Relaxed structures: Zr3CoSi2

Films of Zr3CoSi2 were cut with (001) or (100) faces. Each has the bulk's composition, and bare surfaces. Indices refer to the conventional cell of the ordered crystal (Pnma). The in-plane lattice was held at the bulk's, and all atoms relaxed.

Zr3CoSi2 (Pnma), relaxed in PBEsol:
{"group": "Pnma", "cell": {"a": 10.515, "b": 3.835, "c": 10.282}, "sites": [["Co", "4c", 0.135, 0.25, 0.361], ["Si", "4c", 0.0234, 0.75, 0.3126], ["Si", "4c", 0.1935, 0.75, 0.0043], ["Zr", "4c", 0.0508, 0.25, 0.1232], ["Zr", "4c", 0.1209, 0.75, 0.5659], ["Zr", "4c", 0.2107, 0.25, 0.8071]]}

The (001) surface of Zr3CoSi2 (Pnma), 10.3 Å film, relaxed in r2SCAN:
24
Lattice="10.5781 0 0 0 3.8529 0 0 0 22.107" pbc="T T F"
Si 5.693 2.89 6.588
Zr 8.454 2.89 6.658
Co 6.789 0.963 7.016
Zr 0.382 0.963 7.336
Zr 4.058 0.963 7.725
Si 1.958 2.89 8.361
Si 8.489 0.963 8.614
Zr 6.559 2.89 9.219
Co 3.844 2.89 9.714
Zr 10.04 2.89 9.773
Zr 2.208 0.963 10.418
Si 4.995 0.963 10.363
Zr 7.497 0.963 11.689
Si 10.284 0.963 11.744
Zr 4.751 2.89 12.334
Co 9.133 2.89 12.393
Zr 1.27 2.89 12.888
Si 3.2 0.963 13.493
Si 7.247 2.89 13.746
Zr 9.347 0.963 14.382
Zr 5.671 0.963 14.771
Co 1.5 0.963 15.091
Zr 3.165 2.89 15.449
Si 0.404 2.89 15.519

The (001) surface of Zr3CoSi2 (Pnma), 10.3 Å film, relaxed in PBEsol:
24
Lattice="10.5147 0 0 0 3.8353 0 0 0 22.107" pbc="T T F"
Si 5.647 2.876 6.646
Zr 8.413 2.876 6.749
Co 6.752 0.959 7.078
Zr 0.348 0.959 7.38
Zr 4.015 0.959 7.756
Si 1.917 2.876 8.392
Si 8.438 0.959 8.697
Zr 6.537 2.876 9.255
Co 3.848 2.876 9.654
Zr 9.984 2.876 9.803
Zr 2.214 0.959 10.442
Si 4.975 0.959 10.372
Zr 7.471 0.959 11.665
Si 10.233 0.959 11.735
Zr 4.727 2.876 12.304
Co 9.105 2.876 12.453
Zr 1.28 2.876 12.852
Si 3.18 0.959 13.41
Si 7.175 2.876 13.715
Zr 9.272 0.959 14.351
Zr 5.605 0.959 14.727
Co 1.495 0.959 15.029
Zr 3.156 2.876 15.358
Si 0.389 2.876 15.461

The (100) surface of Zr3CoSi2 (Pnma), 10.5 Å film, relaxed in r2SCAN:
24
Lattice="3.8529 0 0 0 10.4402 0 0 0 23.024" pbc="T T F"
Si 0.963 6.956 6.528
Zr 2.89 8.764 7.031
Co 2.89 6.109 7.368
Zr 0.963 4.451 7.678
Zr 2.89 1.909 8.393
Si 0.963 10.162 8.361
Zr 0.963 7.218 9.31
Si 2.89 5.201 9.518
Co 0.963 1.52 9.882
Zr 2.89 9.762 10.327
Zr 0.963 3.908 10.983
Si 2.89 1.939 11.179
Si 0.963 8.501 11.845
Zr 2.89 6.532 12.041
Zr 0.963 0.678 12.697
Co 2.89 8.92 13.142
Si 0.963 5.239 13.506
Zr 2.89 3.222 13.714
Zr 0.963 8.531 14.632
Si 2.89 0.279 14.663
Zr 2.89 5.989 15.346
Co 0.963 4.331 15.656
Zr 0.963 1.676 15.993
Si 2.89 3.484 16.496

The (100) surface of Zr3CoSi2 (Pnma), 10.5 Å film, relaxed in PBEsol:
24
Lattice="3.8353 0 0 0 10.2822 0 0 0 23.024" pbc="T T F"
Si 0.959 6.843 6.54
Zr 2.876 8.634 7.053
Co 2.876 5.999 7.386
Zr 0.959 4.347 7.705
Zr 2.876 1.905 8.427
Si 0.959 10 8.383
Zr 0.959 7.091 9.309
Si 2.876 5.089 9.524
Co 0.959 1.49 9.911
Zr 2.876 9.61 10.328
Zr 0.959 3.862 11.006
Si 2.876 1.924 11.202
Si 0.959 8.358 11.822
Zr 2.876 6.42 12.018
Zr 0.959 0.672 12.696
Co 2.876 8.792 13.113
Si 0.959 5.193 13.5
Zr 2.876 3.192 13.715
Si 2.876 0.282 14.641
Zr 0.959 8.377 14.597
Zr 2.876 5.935 15.319
Co 0.959 4.283 15.638
Zr 0.959 1.648 15.971
Si 2.876 3.439 16.484
